Relaxed structures: Cs4BeP2

In Cs4BeP2, every P atom was replaced by As or Sb. Each began in the structure of Cs4BeP2, and the atoms and the lattice relaxed within its symmetry.

Cs4BeP2 (R-3m), relaxed in BEEF-vdW (VASP):
{"group": "R-3m", "cell": {"a": 6.213, "c": 26.868}, "sites": [["Be", "3a", 0, 0, 0], ["Cs", "6c", 0, 0, 0.2087], ["Cs", "6c", 0, 0, 0.3719], ["P", "6c", 0, 0, 0.0745]]}

Cs4BeP2 (R-3m), relaxed in r2SCAN+D3(BJ)-ATM (our DFT code):
{"group": "R-3m", "cell": {"a": 6.066, "c": 26.382}, "sites": [["Be", "3a", 0, 0, 0], ["Cs", "6c", 0, 0, 0.2092], ["Cs", "6c", 0, 0, 0.3698], ["P", "6c", 0, 0, 0.0752]]}

Cs4BeAs2 (R-3m), relaxed in BEEF-vdW (VASP):
{"group": "R-3m", "cell": {"a": 6.337, "c": 27.766}, "sites": [["As", "6c", 0, 0, 0.0757], ["Be", "3a", 0, 0, 0], ["Cs", "6c", 0, 0, 0.2086], ["Cs", "6c", 0, 0, 0.3705]]}

Cs4BeAs2 (R-3m), relaxed in r2SCAN+D3(BJ)-ATM (our DFT code):
{"group": "R-3m", "cell": {"a": 6.167, "c": 27.134}, "sites": [["As", "6c", 0, 0, 0.0763], ["Be", "3a", 0, 0, 0], ["Cs", "6c", 0, 0, 0.2089], ["Cs", "6c", 0, 0, 0.3684]]}

Cs4BeSb2 (R-3m), relaxed in LDA (GPAW):
{"group": "R-3m", "cell": {"a": 6.19, "c": 28.6}, "sites": [["Be", "3a", 0, 0, 0], ["Cs", "6c", 0, 0, 0.2078], ["Cs", "6c", 0, 0, 0.3634], ["Sb", "6c", 0, 0, 0.0783]]}

Cs4BeSb2 (R-3m), relaxed in BEEF-vdW (VASP):
{"group": "R-3m", "cell": {"a": 6.584, "c": 29.885}, "sites": [["Be", "3a", 0, 0, 0], ["Cs", "6c", 0, 0, 0.2083], ["Cs", "6c", 0, 0, 0.3674], ["Sb", "6c", 0, 0, 0.0771]]}

Cs4BeSb2 (R-3m), relaxed in r2SCAN+D3(BJ)-ATM (our DFT code):
{"group": "R-3m", "cell": {"a": 6.415, "c": 29.317}, "sites": [["Be", "3a", 0, 0, 0], ["Cs", "6c", 0, 0, 0.2079], ["Cs", "6c", 0, 0, 0.3644], ["Sb", "6c", 0, 0, 0.0774]]}

Cs4BeSb2 (R-3m), relaxed in HSE06 (our DFT code):
{"group": "R-3m", "cell": {"a": 6.481, "c": 29.445}, "sites": [["Be", "3a", 0, 0, 0], ["Cs", "6c", 0, 0, 0.2082], ["Cs", "6c", 0, 0, 0.3672], ["Sb", "6c", 0, 0, 0.0773]]}

Cs4BeAs2 (R-3m), held on the lattice of Cs4BeP2, relaxed in r2SCAN (our DFT code):
{"group": "R-3m", "cell": {"a": 6.108, "c": 26.556}, "sites": [["As", "6c", 0, 0, 0.0774], ["Be", "3a", 0, 0, 0], ["Cs", "6c", 0, 0, 0.2098], ["Cs", "6c", 0, 0, 0.3689]]}

Cs4BeAs2 (R-3m), held on the lattice of Cs4BeP2, relaxed in PBEsol (our DFT code):
{"group": "R-3m", "cell": {"a": 5.977, "c": 26.189}, "sites": [["As", "6c", 0, 0, 0.0785], ["Be", "3a", 0, 0, 0], ["Cs", "6c", 0, 0, 0.21], ["Cs", "6c", 0, 0, 0.369]]}

Cs4BeAs2 (R-3m), held on the lattice of Cs4BeP2, relaxed in LDA (GPAW):
{"group": "R-3m", "cell": {"a": 5.874, "c": 25.781}, "sites": [["As", "6c", 0, 0, 0.079], ["Be", "3a", 0, 0, 0], ["Cs", "6c", 0, 0, 0.2105], ["Cs", "6c", 0, 0, 0.3681]]}

Cs4BeAs2 (R-3m), held on the lattice of Cs4BeP2, relaxed in BEEF-vdW (VASP):
{"group": "R-3m", "cell": {"a": 6.213, "c": 26.865}, "sites": [["As", "6c", 0, 0, 0.0775], ["Be", "3a", 0, 0, 0], ["Cs", "6c", 0, 0, 0.2097], ["Cs", "6c", 0, 0, 0.3709]]}

Cs4BeAs2 (R-3m), held on the lattice of Cs4BeP2, relaxed in r2SCAN+D3(BJ)-ATM (our DFT code):
{"group": "R-3m", "cell": {"a": 6.067, "c": 26.383}, "sites": [["As", "6c", 0, 0, 0.0777], ["Be", "3a", 0, 0, 0], ["Cs", "6c", 0, 0, 0.21], ["Cs", "6c", 0, 0, 0.3689]]}

Cs4BeAs2 (R-3m), held on the lattice of Cs4BeP2, relaxed in HSE06 (our DFT code):
{"group": "R-3m", "cell": {"a": 6.109, "c": 26.575}, "sites": [["As", "6c", 0, 0, 0.0775], ["Be", "3a", 0, 0, 0], ["Cs", "6c", 0, 0, 0.2096], ["Cs", "6c", 0, 0, 0.3699]]}
